Relaxed crystal structures

Ta6Ni8Os8Be7 (Fm-3m), relaxed in r2SCAN:
{"group": "Fm-3m", "cell": {"a": 11.253}, "sites": [["Ta", "24e", 0.2994, 0, 0], ["Be", "4a", 0, 0, 0], ["Be", "24d", 0, 0.25, 0.25], ["Os", "32f", 0.1205, 0.1205, 0.1205], ["Ni", "32f", 0.3343, 0.3343, 0.3343]]}

W6Ni8Be15 (Fm-3m), relaxed in r2SCAN:
{"group": "Fm-3m", "cell": {"a": 10.423}, "sites": [["W", "24e", 0.3023, 0, 0], ["Be", "4a", 0, 0, 0], ["Be", "24d", 0, 0.25, 0.25], ["Ni", "32f", 0.1223, 0.1223, 0.1223], ["Be", "32f", 0.3285, 0.3285, 0.3285]]}

W6Ni7Be16 (Fm-3m), no spin, relaxed in r2SCAN:
{"group": "Fm-3m", "cell": {"a": 10.457}, "sites": [["W", "24e", 0.3101, 0, 0], ["Ni", "4a", 0, 0, 0], ["Ni", "24d", 0, 0.25, 0.25], ["Be", "32f", 0.1215, 0.1215, 0.1215], ["Be", "32f", 0.3278, 0.3278, 0.3278]]}

Ta6Ni8Os8Si7 (Fm-3m), relaxed in r2SCAN:
{"group": "Fm-3m", "cell": {"a": 11.533}, "sites": [["Ta", "24e", 0.2947, 0, 0], ["Si", "4a", 0, 0, 0], ["Si", "24d", 0, 0.25, 0.25], ["Os", "32f", 0.1215, 0.1215, 0.1215], ["Ni", "32f", 0.3379, 0.3379, 0.3379]]}

Ta6Ni8Os8Si7 (Fm-3m), no spin, relaxed in r2SCAN:
{"group": "Fm-3m", "cell": {"a": 11.632}, "sites": [["Ta", "24e", 0.3045, 0, 0], ["Si", "4a", 0, 0, 0], ["Si", "24d", 0, 0.25, 0.25], ["Ni", "32f", 0.1142, 0.1142, 0.1142], ["Os", "32f", 0.3344, 0.3344, 0.3344]]}

Ni8Os6Be15 (Fm-3m), no spin, relaxed in r2SCAN:
{"group": "Fm-3m", "cell": {"a": 10.277}, "sites": [["Os", "24e", 0.3133, 0, 0], ["Be", "4a", 0, 0, 0], ["Be", "24d", 0, 0.25, 0.25], ["Ni", "32f", 0.1223, 0.1223, 0.1223], ["Be", "32f", 0.333, 0.333, 0.333]]}

W6Ni9Be14 (Fm-3m), no spin, relaxed in r2SCAN:
{"group": "Fm-3m", "cell": {"a": 10.477}, "sites": [["W", "24e", 0.3035, 0, 0], ["Ni", "4a", 0, 0, 0], ["Be", "24d", 0, 0.25, 0.25], ["Ni", "32f", 0.1259, 0.1259, 0.1259], ["Be", "32f", 0.329, 0.329, 0.329]]}

Ni8Os6Be15 (Fm-3m), relaxed in r2SCAN:
{"group": "Fm-3m", "cell": {"a": 10.277}, "sites": [["Os", "24e", 0.3133, 0, 0], ["Be", "4a", 0, 0, 0], ["Be", "24d", 0, 0.25, 0.25], ["Ni", "32f", 0.1223, 0.1223, 0.1223], ["Be", "32f", 0.333, 0.333, 0.333]]}

Ni7Os6Be16 (Fm-3m), no spin, relaxed in r2SCAN:
{"group": "Fm-3m", "cell": {"a": 10.332}, "sites": [["Os", "24e", 0.3009, 0, 0], ["Ni", "4a", 0, 0, 0], ["Ni", "24d", 0, 0.25, 0.25], ["Be", "32f", 0.1202, 0.1202, 0.1202], ["Be", "32f", 0.3384, 0.3384, 0.3384]]}

Nb6Ni8Be15 (Fm-3m), relaxed in r2SCAN:
{"group": "Fm-3m", "cell": {"a": 10.66}, "sites": [["Nb", "24e", 0.2961, 0, 0], ["Be", "4a", 0, 0, 0], ["Be", "24d", 0, 0.25, 0.25], ["Ni", "32f", 0.1223, 0.1223, 0.1223], ["Be", "32f", 0.3262, 0.3262, 0.3262]]}
